Relaxed structures: Pm-3m HfRu(110) on F-43m BAs(110)

1 cell of HfRu(110) on 1 of BAs(110), with [001] along [1-10]; the film is strained by +5.0% and +5.0% in the plane and −4.3% along its normal. The learned potential PET-MAD placed the film on the substrate, for up to three pairs of terminations. DFT then relaxed up to 6 Å on each side of the interface, with the rest of the substrate held and the rest of the film rigid, and the same atoms of each slab alone.

The interface (14 As, 14 B, 6 Hf and 6 Ru atoms), relaxed in r2SCAN+rVV10:
40
Lattice="3.3803 0 0 0 4.7805 0 0 0 48" pbc="T T F"
As 3.377 1.116 6.573
B 1.687 2.119 7.1
As 1.69 3.611 8.414
B 3.379 4.776 8.399
As 0.003 1.188 10.1
B 1.693 2.383 10.117
B 0 0 11.792
As 1.69 3.585 11.792
As 0 1.195 13.482
B 1.69 2.39 13.482
B 0 0 15.173
As 1.69 3.585 15.173
As 0 1.195 16.863
B 1.69 2.39 16.863
B 0 0 18.553
As 1.69 3.585 18.553
As 0 1.195 20.243
B 1.69 2.39 20.243
B 0 0 21.933
As 1.69 3.585 21.933
As 0 1.195 23.623
B 1.69 2.39 23.623
As 1.689 3.586 25.301
B 3.379 4.772 25.313
As 3.378 1.191 27.012
B 1.688 2.362 26.954
As 1.688 3.551 28.647
B 3.378 0.02 28.7
Hf 1.686 1.285 30.478
Ru 3.375 3.69 30.67
Ru 3.376 1.283 32.687
Hf 1.686 3.676 32.749
Hf 1.685 1.277 34.933
Ru 3.375 3.662 34.93
Ru 3.375 1.273 37.096
Hf 1.685 3.663 37.096
Hf 1.689 1.272 39.331
Ru 3.376 3.662 39.306
Ru 0 1.264 41.327
Hf 1.689 3.664 41.452

The strained slab of Pm-3m HfRu(110) alone (6 Hf and 6 Ru atoms), relaxed in r2SCAN+rVV10:
12
Lattice="3.3803 0 0 0 4.7805 0 0 0 24" pbc="T T F"
Hf 1.678 1.197 6.602
Ru 3.369 3.698 6.709
Ru 3.368 1.238 8.741
Hf 1.679 3.623 8.709
Hf 1.678 1.234 10.926
Ru 3.368 3.627 10.939
Ru 3.368 1.23 13.093
Hf 1.678 3.62 13.093
Hf 1.682 1.229 15.329
Ru 3.369 3.62 15.303
Ru 3.374 1.222 17.325
Hf 1.682 3.622 17.45
